Relaxed surfaces of Hf6Sc2N7 (Fm-3m)

Miller indices refer to the conventional cell with roughly a = 8.9 Å. A slab's termination, or an adsorbate's site, needn't be the most stable one. Unless it was free, the lattice is the bulk crystal's, which may come from another functional.

A (100) slab (12 Hf, 14 N and 4 Sc atoms), relaxed in RPBE with the first 15 atoms held:
30
Lattice="6.4488 0 0 0 6.4488 0 0 0 21.8729" pbc="T T F"
N 1.613 1.613 6.246
N 4.836 1.613 6.246
N 1.613 4.836 6.246
N 4.836 4.836 6.246
Sc 3.224 0 6.337
Sc 0 3.224 6.337
Hf 0 0 6.367
Hf 3.224 3.224 6.375
N 3.224 0 8.563
Hf 1.635 1.635 8.563
Hf 4.813 1.635 8.563
N 0 3.224 8.563
N 3.224 3.224 8.563
Hf 1.635 4.813 8.563
Hf 4.813 4.813 8.563
Sc 3.224 0 10.818
Sc 0 3.224 10.818
Hf 3.224 3.224 10.792
Hf 0 0 10.851
N 1.615 1.615 10.857
N 4.834 1.615 10.857
N 1.615 4.834 10.857
N 4.834 4.834 10.857
Hf 1.571 1.571 13.011
Hf 4.878 1.571 13.011
Hf 1.571 4.878 13.011
Hf 4.878 4.878 13.011
N 0 0 13.147
N 3.224 0 13.202
N 0 3.224 13.202

A (100) slab (12 Hf, 14 N and 4 Sc atoms), relaxed in RPBE with the first 15 atoms held:
30
Lattice="6.4488 0 0 0 6.4488 0 0 0 21.8729" pbc="T T F"
N 0 0 6.214
N 3.224 0 6.163
N 0 3.224 6.163
Hf 1.571 1.571 6.358
Hf 4.877 1.571 6.358
Hf 1.571 4.877 6.358
Hf 4.877 4.877 6.358
Hf 0 0 8.497
Sc 3.224 0 8.53
N 1.612 1.612 8.53
N 4.837 1.612 8.53
Sc 0 3.224 8.53
N 1.612 4.837 8.53
N 4.837 4.837 8.53
Hf 3.224 3.224 8.563
N 3.224 0 10.839
Hf 1.619 1.619 10.786
Hf 4.83 1.619 10.786
N 0 3.224 10.839
N 3.224 3.224 10.845
Hf 1.619 4.83 10.786
Hf 4.83 4.83 10.786
Hf 0 0 13.009
Sc 3.224 0 13.038
Sc 0 3.224 13.038
Hf 3.224 3.224 13
N 1.613 1.613 13.123
N 4.836 1.613 13.123
N 1.613 4.836 13.123
N 4.836 4.836 13.123

A (100) slab with CO added as an adsorbate (1 C, 12 Hf, 14 N, 1 O and 4 Sc atoms), relaxed in RPBE with the first 15 atoms held:
32
Lattice="6.4488 0 0 0 6.4488 0 0 0 21.8729" pbc="T T F"
N 1.613 1.613 6.246
N 4.836 1.613 6.246
N 1.613 4.836 6.246
N 4.836 4.836 6.246
Sc 3.224 0 6.337
Sc 0 3.224 6.337
Hf 0 0 6.367
Hf 3.224 3.224 6.375
N 3.224 0 8.563
Hf 1.635 1.635 8.563
Hf 4.813 1.635 8.563
N 0 3.224 8.563
N 3.224 3.224 8.563
Hf 1.635 4.813 8.563
Hf 4.813 4.813 8.563
Sc 3.226 0 10.798
Hf 6.429 0 10.831
Sc 6.438 3.224 10.792
N 1.62 1.617 10.855
N 4.822 1.606 10.894
Hf 3.249 3.224 10.868
N 1.62 4.832 10.855
N 4.822 4.843 10.894
Hf 1.552 1.601 12.975
N 0.026 3.225 13.048
Hf 1.552 4.848 12.974
Hf 4.824 1.62 13.078
Hf 4.824 4.829 13.078
N 3.195 0 13.157
N 6.38 0 13.177
C 3.11 3.225 13.292
O 4.116 3.224 14.392
